Relaxed structures from a DFT study of CH on Se's site in free-standing monolayer InSe

They can include metastable forms and reference structures, such as a clean host or a free molecule. Learned potentials proposed many of the starting structures, and made any amorphous part.

A slab (CHIn72Se71, charge +2, net moment 3 μB), relaxed in r2SCAN+rVV10:
145
Lattice="24.0428 0 0 -12.0214 20.8217 0 0 0 21" pbc="T T F"
Se 8.045 2.301 7.591
Se 12.025 2.311 7.584
Se 16.006 2.304 7.584
Se 6.036 5.798 7.63
Se 10.031 5.783 7.584
Se 14.019 5.782 7.586
Se 18.009 5.798 7.6
Se -4.011 9.281 7.582
Se 0 9.296 7.551
Se 4.012 9.287 7.592
Se 8.02 9.265 7.584
Se 12.023 9.255 7.594
Se 16.027 9.262 7.587
Se -6.008 12.725 7.588
Se -2.002 12.734 7.586
Se 2.005 12.738 7.581
Se 6.01 12.728 7.585
Se 10.013 12.719 7.586
Se 14.031 12.718 7.587
Se -7.992 16.177 7.583
Se -3.997 16.19 7.585
Se 0.001 16.195 7.584
Se 3.999 16.189 7.586
Se 7.994 16.179 7.586
Se 12.022 16.167 7.604
Se -5.975 19.644 7.551
Se 5.975 19.644 7.551
Se -1.991 19.658 7.581
Se 1.996 19.66 7.586
Se 0.006 2.317 7.662
Se 4.028 2.309 7.655
Se 20.014 2.309 7.673
Se -2.011 5.805 7.678
Se 2.01 5.804 7.653
Se -10.003 19.647 7.676
Se 10.003 19.648 7.672
In 12.022 0 8.866
In 2.041 3.493 8.893
In 6.074 3.472 8.855
In 10.044 3.478 8.871
In 14.009 3.476 8.871
In 17.962 3.49 8.86
In 22.016 3.483 8.878
In 12.026 6.946 8.871
In 0.008 7.034 8.864
In 4.04 6.994 8.855
In 8.065 6.97 8.87
In 15.993 6.962 8.87
In 19.982 6.995 8.86
In -2.003 10.434 8.862
In 1.997 10.441 8.862
In 6.03 10.429 8.871
In 10.024 10.411 8.872
In 14.023 10.409 8.872
In 18.019 10.423 8.871
In 12.023 13.837 8.871
In -4.006 13.881 8.867
In 0.002 13.889 8.865
In 4.008 13.881 8.867
In 8.011 13.863 8.872
In 16.033 13.862 8.871
In -5.989 17.34 8.862
In -1.995 17.348 8.865
In 1.998 17.348 8.866
In 5.989 17.341 8.863
In 9.999 17.282 8.86
In 14.047 17.279 8.86
In -7.93 20.781 8.863
In -3.983 20.801 8.861
In 3.988 20.809 8.863
In 7.931 20.773 8.867
In 12.021 20.794 8.878
In 6.043 3.476 11.649
In 17.99 3.494 11.649
In 0.006 7.019 11.643
In 4.028 6.966 11.649
In 19.993 6.968 11.648
In -5.995 17.343 11.65
In 10.017 17.305 11.649
In 14.029 17.302 11.649
In -7.944 20.787 11.642
In -3.988 20.804 11.649
In 7.944 20.78 11.643
In 12.023 0.002 11.652
In 0 0.229 11.741
In -1.804 3.355 11.745
In 1.812 3.361 11.715
In 10.037 3.477 11.657
In 14.016 3.475 11.659
In 12.026 6.944 11.659
In 8.063 6.969 11.654
In 15.995 6.961 11.656
In -2.003 10.427 11.651
In 1.998 10.435 11.65
In 6.026 10.423 11.658
In 10.023 10.412 11.66
In 14.024 10.41 11.66
In 18.024 10.418 11.659
In 12.022 13.839 11.656
In -4.006 13.881 11.653
In 0.002 13.887 11.652
In 4.009 13.881 11.653
In 8.014 13.87 11.659
In 16.031 13.869 11.658
In -1.997 17.35 11.652
In 2 17.349 11.652
In 5.995 17.344 11.652
In 3.994 20.813 11.651
C 0.011 2.318 12.35
Se 3.975 2.317 12.814
Se 20.064 2.319 12.802
Se -1.994 5.758 12.796
Se 1.991 5.755 12.816
Se -10.035 19.686 12.798
Se 10.037 19.687 12.803
Se 8.021 2.304 12.916
Se 12.024 2.31 12.938
Se 16.028 2.306 12.928
Se 6.028 5.793 12.883
Se 10.028 5.782 12.943
Se 14.022 5.782 12.942
Se 18.017 5.794 12.917
Se -4.001 9.26 12.929
Se 4.003 9.264 12.917
Se 8.018 9.263 12.944
Se 12.023 9.254 12.937
Se 16.029 9.26 12.941
Se -6.007 12.726 12.935
Se -2.002 12.729 12.928
Se 2.005 12.732 12.933
Se 6.01 12.728 12.939
Se 10.015 12.722 12.943
Se 14.031 12.721 12.941
Se -8.005 16.196 12.928
Se -4.002 16.193 12.928
Se 0.001 16.195 12.931
Se 4.004 16.192 12.93
Se 8.008 16.198 12.927
Se 12.022 16.176 12.913
Se -1.996 19.662 12.932
Se 2 19.663 12.929
Se 0 9.283 12.952
Se -5.984 19.65 12.951
Se 5.986 19.65 12.955
H 0.005 2.315 13.449

A slab (CHIn72Se71, charge +2, net moment 1 μB), relaxed in r2SCAN+rVV10:
145
Lattice="24.0428 0 0 -12.0214 20.8217 0 0 0 21" pbc="T T F"
Se 8.044 2.303 7.597
Se 12.023 2.312 7.596
Se 16.003 2.303 7.594
Se 6.035 5.8 7.62
Se 10.028 5.784 7.597
Se 14.018 5.783 7.598
Se 18.01 5.799 7.61
Se -4.01 9.282 7.591
Se 0 9.296 7.557
Se 4.012 9.284 7.593
Se 8.019 9.264 7.596
Se 12.022 9.255 7.605
Se 16.026 9.263 7.597
Se -6.009 12.726 7.598
Se -2.003 12.734 7.597
Se 2.004 12.736 7.595
Se 6.01 12.726 7.598
Se 10.014 12.72 7.599
Se 14.03 12.72 7.599
Se -7.993 16.177 7.585
Se -3.999 16.191 7.597
Se 0.001 16.195 7.595
Se 4.001 16.191 7.597
Se 7.994 16.178 7.586
Se 12.023 16.166 7.591
Se -5.973 19.642 7.559
Se 5.974 19.643 7.558
Se -1.993 19.66 7.594
Se 1.995 19.66 7.596
Se 0.002 2.314 7.719
Se 4.032 2.309 7.684
Se 20.012 2.309 7.687
Se -2.01 5.811 7.674
Se 2.011 5.811 7.667
Se -9.996 19.636 7.685
Se 9.997 19.637 7.685
In 12.022 0.001 8.877
In 2.05 3.506 8.903
In 6.085 3.487 8.868
In 10.04 3.478 8.882
In 14.007 3.477 8.882
In 17.958 3.492 8.869
In 21.998 3.503 8.898
In 12.023 6.946 8.882
In 0.003 7.038 8.875
In 4.052 6.996 8.868
In 8.057 6.967 8.881
In 15.993 6.964 8.88
In 19.985 6.996 8.869
In -2.001 10.433 8.871
In 2.001 10.435 8.871
In 6.026 10.424 8.881
In 10.022 10.411 8.882
In 14.022 10.411 8.882
In 18.019 10.423 8.88
In 12.022 13.846 8.879
In -4.007 13.881 8.876
In 0.001 13.889 8.875
In 4.008 13.881 8.877
In 8.011 13.866 8.88
In 16.033 13.866 8.88
In -5.994 17.338 8.872
In -1.997 17.348 8.875
In 1.998 17.348 8.875
In 5.996 17.339 8.871
In 10.004 17.263 8.871
In 14.041 17.263 8.871
In -7.926 20.772 8.877
In -3.985 20.805 8.872
In 3.988 20.808 8.872
In 7.927 20.771 8.877
In 12.022 20.768 8.879
In 12.022 0.002 11.663
In 1.812 3.368 11.746
In 6.054 3.491 11.66
In 10.033 3.477 11.669
In 14.015 3.476 11.669
In 17.988 3.496 11.659
In 12.023 6.945 11.67
In 0.003 7.025 11.651
In 4.04 6.968 11.659
In 8.054 6.965 11.665
In 15.995 6.962 11.665
In 19.997 6.969 11.657
In -2.001 10.427 11.66
In 2.001 10.429 11.66
In 6.022 10.419 11.668
In 10.021 10.412 11.669
In 14.023 10.412 11.669
In 18.024 10.418 11.668
In -4.007 13.881 11.662
In 0.001 13.887 11.661
In 4.009 13.881 11.662
In 8.015 13.874 11.668
In 12.022 13.85 11.665
In 16.029 13.874 11.668
In -5.999 17.341 11.66
In -1.998 17.349 11.661
In 2 17.349 11.661
In 6.001 17.342 11.66
In 10.023 17.289 11.656
In 14.022 17.29 11.656
In -7.94 20.778 11.654
In -3.991 20.809 11.661
In 3.994 20.812 11.661
In 7.941 20.778 11.654
In 0.001 0.221 11.757
In -1.809 3.366 11.756
C 0.004 2.316 12.342
Se 3.98 2.317 12.811
Se 20.063 2.318 12.808
Se -1.993 5.764 12.818
Se 1.992 5.762 12.826
Se -10.034 19.679 12.805
Se 10.036 19.68 12.805
Se 8.019 2.305 12.934
Se 12.023 2.311 12.948
Se 16.027 2.306 12.937
Se 6.027 5.796 12.916
Se 18.018 5.795 12.925
Se -4 9.261 12.939
Se 4.002 9.262 12.936
Se 12.022 9.256 12.945
Se -6.008 12.727 12.943
Se -2.003 12.729 12.937
Se 2.005 12.73 12.939
Se 6.01 12.727 12.944
Se 10.016 12.724 12.948
Se 14.029 12.724 12.948
Se -8.008 16.198 12.944
Se -4.004 16.193 12.937
Se 0.001 16.195 12.94
Se 4.006 16.193 12.937
Se 8.009 16.198 12.943
Se 12.022 16.175 12.944
Se -1.997 19.662 12.94
Se 2 19.663 12.939
Se 10.025 5.783 12.952
Se 14.021 5.783 12.951
Se 0.001 9.285 12.966
Se 8.017 9.262 12.952
Se 16.028 9.261 12.95
Se -5.982 19.647 12.965
Se 5.984 19.648 12.966
H 0.001 2.299 13.443

A slab (CHIn72Se71, charge +2, net moment 1 μB), relaxed in r2SCAN+rVV10:
145
Lattice="24.0428 0 0 -12.0214 20.8217 0 0 0 21" pbc="T T F"
Se -0.175 2.212 7.44
Se 4.161 2.218 7.487
Se 8.022 2.313 7.538
Se 12.018 2.314 7.531
Se -2.028 5.786 7.491
Se 6.039 5.799 7.49
Se 10.026 5.782 7.535
Se 14.022 5.785 7.53
Se 18.023 5.79 7.522
Se 1.998 5.963 7.487
Se -4.009 9.251 7.548
Se -0.008 9.262 7.527
Se 4.011 9.26 7.537
Se 8.018 9.26 7.535
Se 12.017 9.25 7.547
Se -2.003 12.727 7.533
Se 1.996 12.714 7.527
Se 6.011 12.72 7.529
Se 10.018 12.72 7.529
Se -8.017 16.193 7.548
Se -4.003 16.192 7.533
Se -0.013 16.186 7.528
Se 12.023 16.183 7.521
Se -10.027 19.642 7.491
Se -6.007 19.653 7.527
Se -2.015 19.662 7.528
Se 16.018 2.328 7.559
Se 20.042 2.335 7.562
Se 16.024 9.247 7.559
Se -6.011 12.723 7.568
Se 14.017 12.722 7.56
Se 3.992 16.178 7.559
Se 8.022 16.178 7.553
Se 1.982 19.659 7.562
Se 6.011 19.663 7.617
Se 10.041 19.657 7.559
In 1.979 3.455 7.731
In 11.99 0.009 8.815
In 15.994 0.016 8.809
In 20.068 0.016 8.811
In 6.088 3.536 8.816
In 10.033 3.475 8.818
In 14.002 3.487 8.821
In 18.022 3.495 8.816
In 12.029 6.939 8.819
In 16.02 6.928 8.821
In 20.015 6.938 8.812
In -0.113 6.982 8.823
In 4.104 6.973 8.816
In 8.046 6.958 8.809
In -2.012 10.427 8.813
In 1.996 10.414 8.812
In 6.024 10.421 8.816
In 10.021 10.417 8.818
In 14.017 10.404 8.821
In 18.029 10.403 8.822
In 4 13.849 8.814
In -3.996 13.886 8.816
In 0 13.878 8.814
In 8.017 13.854 8.819
In 12.007 13.879 8.819
In 16.021 13.881 8.821
In -6 17.335 8.813
In 1.977 17.333 8.815
In 6.009 17.309 8.808
In 10.032 17.329 8.814
In 14.013 17.333 8.811
In -2.005 17.351 8.814
In -8.034 20.701 8.823
In -4.008 20.813 8.813
In 21.987 3.547 8.887
In 12.062 20.735 8.887
In 11.988 0.009 11.601
In 15.994 0.018 11.604
In 20.067 0.016 11.605
In 6.043 3.531 11.595
In 10.021 3.474 11.605
In 14.008 3.486 11.607
In 18.058 3.493 11.602
In 4.077 6.937 11.594
In 12.03 6.938 11.607
In 16.027 6.925 11.607
In 20.043 6.902 11.604
In -0.079 6.955 11.605
In 8.042 6.956 11.602
In -2.009 10.417 11.601
In 1.996 10.407 11.595
In 6.017 10.411 11.604
In 10.02 10.418 11.606
In 14.018 10.406 11.611
In 18.036 10.395 11.61
In 4 13.847 11.599
In -3.997 13.886 11.604
In -0.001 13.875 11.601
In 8.019 13.859 11.605
In 12.007 13.887 11.606
In 16.018 13.891 11.61
In -6.007 17.342 11.601
In 1.977 17.333 11.601
In 6.011 17.309 11.603
In -2.008 17.352 11.602
In 10.048 17.36 11.6
In 13.995 17.375 11.603
In -8.04 20.744 11.605
In -4.014 20.816 11.596
In 0.016 0.211 11.66
In -1.811 3.378 11.66
C -0.122 2.242 12.486
In 1.718 3.304 12.543
Se 4.051 2.275 12.849
Se 20.081 2.33 12.833
Se 1.994 5.839 12.848
Se 6.009 19.661 12.791
Se 10.056 19.693 12.834
Se 7.995 2.316 12.866
Se 12.014 2.314 12.886
Se 16.037 2.329 12.853
Se -1.997 5.736 12.89
Se 6.035 5.797 12.911
Se 10.021 5.783 12.882
Se 14.025 5.785 12.896
Se 18.036 5.785 12.896
Se -3.996 9.228 12.863
Se 4.001 9.235 12.865
Se 16.026 9.244 12.869
Se -0.004 9.25 12.876
Se 8.016 9.256 12.881
Se 12.016 9.25 12.878
Se -6.01 12.723 12.855
Se -2.002 12.721 12.881
Se 1.997 12.708 12.883
Se 6.008 12.717 12.885
Se 10.018 12.723 12.894
Se 14.016 12.726 12.867
Se -8.031 16.215 12.862
Se -4.009 16.196 12.881
Se -0.014 16.185 12.886
Se 3.994 16.176 12.853
Se 8.032 16.193 12.856
Se 12.024 16.196 12.894
Se -10.055 19.692 12.889
Se -6.015 19.662 12.877
Se -2.021 19.665 12.884
Se 1.982 19.66 12.851
H -0.339 2.117 13.56

A slab (CHIn72Se71, net moment 1 μB), relaxed in r2SCAN+rVV10:
145
Lattice="24.0428 0 0 -12.0214 20.8217 0 0 0 21" pbc="T T F"
Se 20.028 2.312 7.549
Se -2.019 5.778 7.543
Se -10.029 19.654 7.542
Se 10.013 19.659 7.545
Se -0.05 2.283 7.62
Se 8.026 2.31 7.575
Se 12.025 2.315 7.586
Se 16.024 2.314 7.581
Se 6.024 5.791 7.568
Se 10.024 5.783 7.592
Se 14.026 5.784 7.587
Se 18.028 5.781 7.584
Se -4.01 9.254 7.59
Se -0.005 9.269 7.56
Se 4.01 9.265 7.573
Se 8.017 9.259 7.591
Se 12.023 9.255 7.591
Se 16.028 9.254 7.589
Se -6.014 12.723 7.587
Se -2.007 12.729 7.579
Se 2.003 12.723 7.584
Se 6.013 12.727 7.584
Se 10.019 12.725 7.586
Se 14.025 12.724 7.588
Se -8.016 16.192 7.59
Se -4.005 16.19 7.579
Se 0 16.195 7.579
Se 4.005 16.194 7.575
Se 8.013 16.191 7.579
Se 12.018 16.192 7.581
Se -6 19.654 7.561
Se -2.005 19.665 7.585
Se 2.001 19.664 7.576
Se 6.009 19.664 7.572
Se 4.024 2.295 7.684
Se 1.997 5.806 7.681
In 20.046 0.004 8.84
In 1.954 3.441 8.792
In 6.01 17.355 8.85
In 10.013 17.366 8.848
In 12.026 -0.002 8.857
In 6.063 3.495 8.865
In 10.027 3.467 8.864
In 14.031 3.47 8.863
In 18.041 3.458 8.851
In 21.972 3.494 8.909
In 8.026 6.948 8.862
In 12.03 6.943 8.866
In 16.032 6.939 8.863
In 20.039 6.93 8.853
In -0.081 6.975 8.858
In 4.055 6.973 8.864
In -6.013 10.411 8.866
In -2.007 10.418 8.854
In 1.996 10.409 8.854
In 6.013 10.42 8.862
In 10.024 10.417 8.865
In 14.028 10.413 8.866
In -8.016 13.88 8.865
In -4.01 13.879 8.859
In -0.003 13.883 8.855
In 4.008 13.886 8.855
In 8.018 13.886 8.861
In 12.022 13.886 8.862
In -6.006 17.345 8.855
In -2.003 17.348 8.856
In 2.005 17.352 8.853
In 14.017 17.36 8.852
In -8.025 20.733 8.859
In 12.009 20.748 8.909
In -4.012 20.816 8.856
In 4.01 20.819 8.851
In 12.027 -0.001 11.641
In 16.035 0.001 11.636
In 20.05 0.007 11.63
In 6.035 3.498 11.641
In 14.042 3.469 11.648
In 18.08 3.457 11.638
In -3.981 6.897 11.641
In 4.044 6.948 11.639
In 8.026 6.947 11.649
In 16.04 6.936 11.648
In -0.067 6.961 11.636
In -6.006 10.404 11.65
In -2.005 10.411 11.642
In 1.998 10.405 11.64
In 6.009 10.416 11.649
In 10.025 10.42 11.65
In -8.018 13.889 11.65
In -4.01 13.879 11.643
In -0.002 13.881 11.64
In 4.009 13.886 11.639
In 8.021 13.896 11.645
In 12.023 13.893 11.646
In -2.004 17.349 11.641
In -10.042 17.396 11.64
In -6.011 17.35 11.642
In 2.007 17.353 11.639
In 6.015 17.356 11.634
In 10.031 17.399 11.635
In -8.03 20.752 11.637
In -4.015 20.819 11.641
In -0.016 0.204 11.679
In -1.833 3.353 11.681
In 10.022 3.466 11.65
In 12.033 6.942 11.651
In 14.031 10.414 11.652
In 1.754 3.326 11.758
C -0.056 2.28 12.361
Se 3.965 2.315 12.777
Se 1.984 5.747 12.776
Se 8.008 2.311 12.925
Se 12.028 2.312 12.918
Se 16.052 2.314 12.908
Se 20.08 2.309 12.908
Se -1.99 5.729 12.918
Se 6.021 5.79 12.939
Se 10.023 5.783 12.921
Se 14.033 5.782 12.925
Se 18.042 5.773 12.914
Se -3.997 9.231 12.905
Se -0.001 9.259 12.928
Se 4.002 9.25 12.924
Se 8.015 9.259 12.92
Se 12.024 9.256 12.925
Se 16.032 9.251 12.925
Se -6.012 12.724 12.921
Se -2.005 12.724 12.917
Se 2.005 12.721 12.909
Se 6.013 12.731 12.916
Se 10.02 12.732 12.923
Se 14.023 12.73 12.924
Se -8.029 16.214 12.905
Se -4.008 16.194 12.917
Se 0.002 16.195 12.914
Se 4.01 16.197 12.914
Se 8.027 16.214 12.906
Se 12.016 16.209 12.912
Se -10.058 19.703 12.919
Se -6.007 19.661 12.929
Se -2.006 19.667 12.911
Se 2.008 19.666 12.915
Se 6.018 19.668 12.904
Se 10.037 19.704 12.907
H 0.014 2.319 13.458

A slab (CHIn72Se71, charge +1), relaxed in r2SCAN+rVV10:
145
Lattice="24.0428 0 0 -12.0214 20.8217 0 0 0 21" pbc="T T F"
Se -0.184 2.206 7.451
Se 4.152 2.218 7.505
Se 8.022 2.311 7.546
Se 12.023 2.308 7.538
Se 16.02 2.308 7.536
Se 20.03 2.316 7.537
Se -2.034 5.778 7.501
Se 6.039 5.799 7.498
Se 10.027 5.781 7.543
Se 14.024 5.778 7.541
Se 18.02 5.779 7.535
Se 1.995 5.954 7.504
Se -4.017 9.254 7.544
Se -0.013 9.262 7.534
Se 4.009 9.261 7.546
Se 8.018 9.262 7.543
Se 12.021 9.253 7.542
Se 16.023 9.251 7.542
Se -6.016 12.72 7.544
Se -2.01 12.728 7.537
Se 1.999 12.721 7.539
Se 6.008 12.727 7.539
Se 10.013 12.725 7.542
Se 14.021 12.72 7.542
Se -8.019 16.185 7.545
Se -4.007 16.186 7.537
Se -0.004 16.191 7.54
Se 4.001 16.191 7.538
Se 8.006 16.189 7.536
Se 12.012 16.185 7.536
Se -10.037 19.64 7.501
Se -6.01 19.647 7.534
Se -2.009 19.661 7.54
Se 1.998 19.66 7.538
Se 6.006 19.661 7.528
Se 10.018 19.657 7.538
In 1.965 3.446 7.761
In 6.088 3.534 8.823
In 10.042 3.47 8.821
In 14.027 3.466 8.82
In 18.016 3.464 8.814
In 12.035 6.945 8.82
In 16.022 6.94 8.819
In 20.007 6.942 8.813
In -0.124 6.981 8.828
In 4.102 6.974 8.822
In 8.049 6.96 8.814
In -2.025 10.427 8.817
In 1.991 10.419 8.817
In 6.023 10.43 8.821
In 10.029 10.419 8.821
In 14.024 10.41 8.821
In 18.019 10.41 8.823
In -4.014 13.876 8.82
In -0.006 13.881 8.818
In 4.003 13.884 8.817
In 8.012 13.883 8.821
In 12.019 13.874 8.819
In 16.022 13.868 8.824
In -6.007 17.323 8.817
In -2.006 17.344 8.818
In 2 17.349 8.817
In 10.005 17.339 8.815
In 14.012 17.324 8.814
In 6.004 17.352 8.813
In -8.041 20.692 8.829
In -4.006 20.806 8.818
In 0.001 20.815 8.817
In 4.005 20.814 8.812
In 8.004 20.815 8.813
In 21.948 3.526 8.887
In 12.025 20.714 8.887
In 6.043 3.528 11.6
In 10.031 3.469 11.607
In 14.034 3.465 11.606
In 18.053 3.462 11.599
In 4.074 6.938 11.6
In 12.036 6.943 11.606
In 16.029 6.937 11.605
In 20.035 6.906 11.604
In -0.088 6.955 11.608
In 8.044 6.957 11.606
In -2.022 10.417 11.603
In 1.992 10.413 11.598
In 6.017 10.422 11.607
In 10.028 10.42 11.606
In 14.026 10.411 11.608
In 18.026 10.403 11.609
In -4.015 13.876 11.606
In -0.007 13.879 11.604
In 4.003 13.882 11.602
In 8.015 13.891 11.607
In 12.02 13.882 11.605
In 16.02 13.878 11.609
In -6.013 17.331 11.604
In -2.008 17.345 11.604
In 2.001 17.349 11.602
In 6.007 17.352 11.599
In 10.022 17.373 11.6
In 13.996 17.367 11.605
In -8.045 20.737 11.609
In -4.011 20.809 11.599
In 0 20.816 11.602
In 4.007 20.817 11.598
In 8.005 20.816 11.597
In -0.018 0.193 11.658
In -1.845 3.357 11.658
C -0.137 2.234 12.471
In 1.702 3.297 12.512
Se 4.039 2.277 12.841
Se 1.989 5.83 12.843
Se 7.997 2.313 12.866
Se 12.022 2.308 12.882
Se 16.041 2.309 12.873
Se 20.069 2.311 12.852
Se -2.004 5.727 12.882
Se 6.034 5.797 12.913
Se 10.024 5.782 12.88
Se 14.028 5.778 12.882
Se 18.031 5.772 12.88
Se -4.006 9.23 12.87
Se 3.999 9.238 12.866
Se 16.026 9.248 12.885
Se -0.01 9.252 12.876
Se 8.017 9.259 12.88
Se 12.021 9.253 12.884
Se -6.016 12.72 12.882
Se -2.009 12.721 12.883
Se 2 12.715 12.877
Se 6.007 12.726 12.882
Se 10.015 12.729 12.883
Se 14.019 12.723 12.885
Se -8.034 16.206 12.87
Se -4.011 16.19 12.883
Se -0.004 16.191 12.878
Se 4.004 16.191 12.876
Se 8.017 16.207 12.874
Se 12.012 16.198 12.88
Se -10.066 19.691 12.883
Se -6.017 19.656 12.878
Se -2.012 19.664 12.877
Se 2 19.663 12.877
Se 6.006 19.662 12.877
Se 10.033 19.694 12.852
H -0.337 2.119 13.549

A slab (CHIn72Se71, charge +1), relaxed in r2SCAN+rVV10:
145
Lattice="24.0428 0 0 -12.0214 20.8217 0 0 0 21" pbc="T T F"
Se 0.232 2.182 7.746
Se 4.077 2.301 7.724
Se 2.032 5.833 7.74
Se -9.97 19.613 7.725
Se 9.992 19.621 7.741
Se 19.914 2.233 7.848
Se 8.051 2.312 7.835
Se 6.029 5.787 7.842
Se -1.992 5.931 7.844
Se 4.022 9.273 7.849
Se -7.992 16.167 7.835
Se -3.988 16.181 7.847
Se 12.03 16.182 7.843
Se -5.981 19.65 7.814
Se -1.98 19.659 7.846
Se 12.039 2.314 7.868
Se 16.046 2.322 7.901
Se 10.03 5.784 7.861
Se 14.028 5.785 7.884
Se 18.022 5.793 7.878
Se -4.004 9.238 7.902
Se 0.008 9.256 7.875
Se 8.023 9.257 7.86
Se 12.027 9.254 7.873
Se 16.031 9.256 7.883
Se -6 12.712 7.868
Se -1.997 12.714 7.865
Se 2.008 12.731 7.854
Se 6.015 12.725 7.862
Se 10.022 12.719 7.86
Se 14.033 12.718 7.862
Se 0.01 16.192 7.861
Se 4.005 16.191 7.854
Se 8.008 16.177 7.851
Se 2.019 19.669 7.866
Se 6.015 19.66 7.875
In -1.912 3.418 8.084
In 4.014 -0.001 9.037
In 6.032 3.451 9.088
In 10.029 3.472 9.139
In 2.202 3.558 9.087
In 8.025 6.944 9.131
In 0.13 6.959 9.148
In 4.026 6.954 9.098
In 2.028 10.43 9.133
In 6.026 10.416 9.14
In 10.02 10.412 9.145
In -8.007 13.875 9.14
In -3.998 13.881 9.14
In 0.006 13.882 9.139
In 4.013 13.88 9.137
In 8.02 13.869 9.141
In 12.026 13.874 9.132
In -9.988 17.346 9.089
In -5.997 17.346 9.107
In 2.009 17.349 9.139
In 6.008 17.325 9.134
In 10.019 17.334 9.099
In -1.997 17.35 9.13
In 12.047 20.611 9.088
In -3.993 20.816 9.106
In 0.006 20.818 9.14
In 14.014 3.474 9.163
In 17.982 3.526 9.199
In 12.013 6.947 9.153
In 16 6.96 9.167
In 19.967 6.958 9.198
In -6.018 10.422 9.163
In -1.991 10.42 9.157
In 14.018 10.419 9.153
In 8.065 20.701 9.151
In 4.009 20.811 9.157
H -0.337 2.509 10.869
In 3.989 0.013 11.83
In 8.006 0.003 11.89
In 12.013 -0.001 11.925
In -0.011 0.148 11.857
C -0.078 2.361 11.938
In 1.871 3.409 11.856
In 5.951 3.456 11.878
In 9.993 3.471 11.924
In 14.003 3.474 11.948
In 0.056 6.94 11.936
In 3.988 6.91 11.892
In 8.007 6.939 11.916
In 12.002 6.947 11.939
In -6.024 10.432 11.948
In -1.998 10.424 11.936
In 2.021 10.421 11.918
In 6.013 10.405 11.926
In 10.012 10.417 11.931
In 14.012 10.428 11.939
In -8.024 13.906 11.925
In -4.007 13.892 11.925
In 0.003 13.884 11.925
In 4.011 13.881 11.923
In 8.023 13.886 11.926
In 12.02 13.892 11.917
In 6.012 17.336 11.919
In -10.033 17.413 11.879
In -6.016 17.361 11.891
In -2.008 17.357 11.915
In 2.005 17.351 11.926
In 10.038 17.388 11.894
In 4.002 20.815 11.937
In 8.045 20.776 11.938
In 18.008 3.517 11.982
In 19.986 6.941 11.98
In 15.996 6.963 11.956
In -1.775 3.342 12.746
Se 3.913 2.309 13.127
Se -6.044 19.687 13.139
Se -10.058 19.752 13.128
Se 7.966 2.315 13.165
Se 12.001 2.312 13.207
Se 16.028 2.313 13.217
Se 1.994 5.709 13.182
Se 5.99 5.765 13.161
Se 10.001 5.781 13.205
Se 14.009 5.787 13.222
Se 0.012 9.249 13.191
Se 4.001 9.223 13.179
Se 8.011 9.248 13.202
Se -4.004 9.258 13.214
Se 12.015 9.26 13.212
Se 16.019 9.271 13.224
Se -6.016 12.747 13.207
Se -2.004 12.73 13.207
Se 2.007 12.724 13.202
Se 6.014 12.725 13.197
Se 10.024 12.734 13.203
Se 14.021 12.744 13.205
Se -8.037 16.239 13.167
Se -4.019 16.21 13.188
Se -0.003 16.199 13.195
Se 4.011 16.195 13.203
Se 8.041 16.22 13.179
Se 12.03 16.226 13.163
Se -2.02 19.672 13.188
Se 2.001 19.666 13.207
Se 6.023 19.661 13.193
Se 10.08 19.715 13.185
Se 19.985 2.267 13.273
Se 18.004 5.803 13.268
Se -1.985 5.856 13.276
